Relaxed structures: MnFe3B4

The Mn and Fe atoms of MnFe3B4 were arranged in different patterns on the sites that they share. All patterns used one cell of 16 atoms with 8 of these sites, and the atoms and the lattice relaxed.

MnFe3B4 (Pmm2), spin-polarized, relaxed in r2SCAN:
{"group": "Pmm2", "cell": {"a": 2.927, "b": 2.934, "c": 7.628}, "sites": [["B", "1a", 0, 0, 0.7129], ["B", "1b", 0, 0.5, 0.2138], ["B", "1c", 0.5, 0, 0.5807], ["B", "1d", 0.5, 0.5, 0.0812], ["Fe", "1b", 0, 0.5, 0.5004], ["Fe", "1c", 0.5, 0, 0.2942], ["Fe", "1d", 0.5, 0.5, 0.792], ["Mn", "1a", 0, 0, 0.0006]]}

MnFe3B4 (Cm), spin-polarized, relaxed in r2SCAN:
{"group": "Cm", "cell": {"a": 5.859, "b": 5.86, "c": 4.078, "beta": 111.04}, "sites": [["B", "2a", 0.3535, 0.5, 0.4199], ["B", "2a", 0.3568, 0, 0.4216], ["B", "4b", 0.2888, 0.2496, 0.1554], ["Fe", "2a", 0.4989, 0, 0.997], ["Fe", "4b", 0.1453, 0.2488, 0.5807], ["Mn", "2a", 0.4986, 0.5, 0.9924]]}

MnFe3B4 (Cm), spin-polarized, relaxed in PBEsol:
{"group": "Cm", "cell": {"a": 5.729, "b": 5.881, "c": 3.98, "beta": 111.07}, "sites": [["B", "2a", 0.3525, 0.5, 0.4247], ["B", "2a", 0.3624, 0, 0.4332], ["B", "4b", 0.2862, 0.2487, 0.1458], ["Fe", "2a", 0.0032, 0.5, 0.0092], ["Fe", "4b", 0.143, 0.2446, 0.5711], ["Mn", "2a", 0.4993, 0.5, 0.0021]]}

MnFe3B4 (C2/m), spin-polarized, relaxed in PBEsol:
{"group": "C2/m", "cell": {"a": 5.881, "b": 5.724, "c": 7.99, "beta": 111.56}, "sites": [["B", "4i", 0.1602, 0, 0.5729], ["B", "4i", 0.1605, 0.5, 0.5687], ["B", "8j", 0.0896, 0.2525, 0.9293], ["Fe", "4i", 0.1985, 0.5, 0.14], ["Fe", "8j", 0.0545, 0.2505, 0.3588], ["Mn", "4i", 0.1932, 0, 0.143]]}

MnFe3B4 (C2/c), spin-polarized, relaxed in PBEsol:
{"group": "C2/c", "cell": {"a": 5.721, "b": 14.87, "c": 4.1, "beta": 134.21}, "sites": [["B", "4e", 0, 0.1596, 0.25], ["B", "4e", 0, 0.3409, 0.75], ["B", "8f", 0.2485, 0.4114, 0.2517], ["Fe", "4e", 0, 0.3043, 0.25], ["Fe", "8f", 0.2483, 0.0547, 0.2435], ["Mn", "4e", 0, 0.1962, 0.75]]}
